Relaxed structures from a DFT study of atomic O adsorbed on W(110)

They can include metastable forms and reference structures, such as a clean host or a free molecule. Learned potentials proposed many of the starting structures, and made any amorphous part.

A slab (OW64), relaxed in rev-vdW-DF2 with the first 32 atoms held:
65
Lattice="10.9878 0 0 -3.6626 10.3594 0 0 0 22.5" pbc="T T F"
W 0 0 6
W 2.747 0 6
W 5.494 0 6
W 8.241 0 6
W -0.916 2.59 6
W 1.831 2.59 6
W 4.578 2.59 6
W 7.325 2.59 6
W -1.831 5.18 6
W 0.916 5.18 6
W 3.663 5.18 6
W 6.41 5.18 6
W -2.747 7.769 6
W 0 7.769 6
W 2.747 7.769 6
W 5.494 7.769 6
W 0.916 1.295 8.243
W 3.663 1.295 8.243
W 6.41 1.295 8.243
W 9.156 1.295 8.243
W 0 3.885 8.243
W 2.747 3.885 8.243
W 5.494 3.885 8.243
W 8.241 3.885 8.243
W -0.916 6.475 8.243
W 1.831 6.475 8.243
W 4.578 6.475 8.243
W 7.325 6.475 8.243
W -1.831 9.064 8.243
W 0.916 9.064 8.243
W 3.663 9.064 8.243
W 6.41 9.064 8.243
W 5.495 -0.001 10.494
W 1.834 2.588 10.486
W 4.583 2.589 10.49
W 7.333 2.582 10.481
W 10.068 2.587 10.494
W -1.828 5.178 10.5
W 0.917 5.184 10.494
W 3.666 5.181 10.487
W 6.414 5.176 10.495
W -2.742 7.767 10.495
W 0.01 7.765 10.481
W 2.749 7.767 10.491
W 5.49 7.772 10.48
W -0.913 10.355 10.49
W 4.581 10.358 10.491
W 7.325 10.356 10.487
W 0.085 3.825 12.645
W 5.491 3.878 12.641
W -1.826 9.07 12.641
W 0.924 1.28 12.66
W 3.677 1.285 12.654
W 6.427 1.296 12.655
W 9.159 1.311 12.659
W 2.763 3.882 12.66
W 8.265 3.884 12.711
W -0.907 6.452 12.711
W 1.817 6.467 12.659
W 4.582 6.471 12.653
W 7.267 6.516 12.671
W 0.921 9.048 12.655
W 3.666 9.062 12.656
W 6.415 9.062 12.653
O 8.618 5.56 13.877

A slab (OW64), relaxed in rev-vdW-DF2 with the first 32 atoms held:
65
Lattice="10.9878 0 0 -3.6626 10.3594 0 0 0 22.5" pbc="T T F"
W 0 0 6
W 2.747 0 6
W 5.494 0 6
W 8.241 0 6
W -0.916 2.59 6
W 1.831 2.59 6
W 4.578 2.59 6
W 7.325 2.59 6
W -1.831 5.18 6
W 0.916 5.18 6
W 3.663 5.18 6
W 6.41 5.18 6
W -2.747 7.769 6
W 0 7.769 6
W 2.747 7.769 6
W 5.494 7.769 6
W 0.916 1.295 8.243
W 3.663 1.295 8.243
W 6.41 1.295 8.243
W 9.156 1.295 8.243
W 0 3.885 8.243
W 2.747 3.885 8.243
W 5.494 3.885 8.243
W 8.241 3.885 8.243
W -0.916 6.475 8.243
W 1.831 6.475 8.243
W 4.578 6.475 8.243
W 7.325 6.475 8.243
W -1.831 9.064 8.243
W 0.916 9.064 8.243
W 3.663 9.064 8.243
W 6.41 9.064 8.243
W 0.003 -0.001 10.491
W 8.242 -0.001 10.494
W -0.908 2.582 10.481
W 1.828 2.587 10.494
W 4.581 2.588 10.485
W 7.33 2.589 10.49
W -1.827 5.176 10.495
W 0.918 5.178 10.501
W 3.664 5.184 10.494
W 6.412 5.181 10.487
W 0.005 7.767 10.495
W 2.757 7.765 10.481
W 5.496 7.768 10.491
W 8.238 7.772 10.48
W -0.916 10.356 10.487
W 1.834 10.355 10.49
W 2.833 3.824 12.644
W 8.238 3.879 12.641
W 0.921 9.069 12.642
W 0.917 1.31 12.66
W 3.67 1.279 12.66
W 6.423 1.285 12.654
W 9.174 1.296 12.655
W 0.023 3.882 12.711
W 5.511 3.883 12.66
W -0.971 6.514 12.671
W 1.841 6.454 12.711
W 4.564 6.468 12.66
W 7.331 6.471 12.653
W 3.667 9.048 12.655
W -1.826 9.06 12.653
W 6.413 9.062 12.656
O 0.381 5.558 13.876

A slab (OW64), relaxed in rev-vdW-DF2 with the first 32 atoms held:
65
Lattice="10.9878 0 0 -3.6626 10.3594 0 0 0 22.5" pbc="T T F"
W 0 0 6
W 2.747 0 6
W 5.494 0 6
W 8.241 0 6
W -0.916 2.59 6
W 1.831 2.59 6
W 4.578 2.59 6
W 7.325 2.59 6
W -1.831 5.18 6
W 0.916 5.18 6
W 3.663 5.18 6
W 6.41 5.18 6
W -2.747 7.769 6
W 0 7.769 6
W 2.747 7.769 6
W 5.494 7.769 6
W 0.916 1.295 8.243
W 3.663 1.295 8.243
W 6.41 1.295 8.243
W 9.156 1.295 8.243
W 0 3.885 8.243
W 2.747 3.885 8.243
W 5.494 3.885 8.243
W 8.241 3.885 8.243
W -0.916 6.475 8.243
W 1.831 6.475 8.243
W 4.578 6.475 8.243
W 7.325 6.475 8.243
W -1.831 9.064 8.243
W 0.916 9.064 8.243
W 3.663 9.064 8.243
W 6.41 9.064 8.243
W 0 0 10.492
W 2.746 -0.001 10.493
W 8.239 0.003 10.485
W 1.824 2.595 10.486
W 4.575 2.585 10.472
W 7.295 2.611 10.506
W 10.069 2.591 10.485
W -1.824 5.175 10.486
W 0.919 5.179 10.485
W 3.693 5.159 10.506
W 6.413 5.185 10.473
W -2.746 7.77 10.493
W 0 7.769 10.492
W 2.749 7.767 10.485
W 5.487 7.775 10.486
W 1.838 10.354 10.486
W 3.66 1.291 12.622
W 6.413 1.278 12.643
W 2.73 3.883 12.643
W 8.258 3.887 12.643
W 4.574 6.492 12.643
W 7.328 6.479 12.622
W 0.91 1.298 12.654
W 9.159 1.293 12.65
W 0 3.885 12.653
W -0.91 6.472 12.654
W 1.829 6.476 12.65
W -1.831 9.065 12.655
W 0.92 9.06 12.654
W 3.663 9.064 12.653
W 6.405 9.069 12.654
W 5.494 3.885 13.073
O 5.495 3.883 14.806
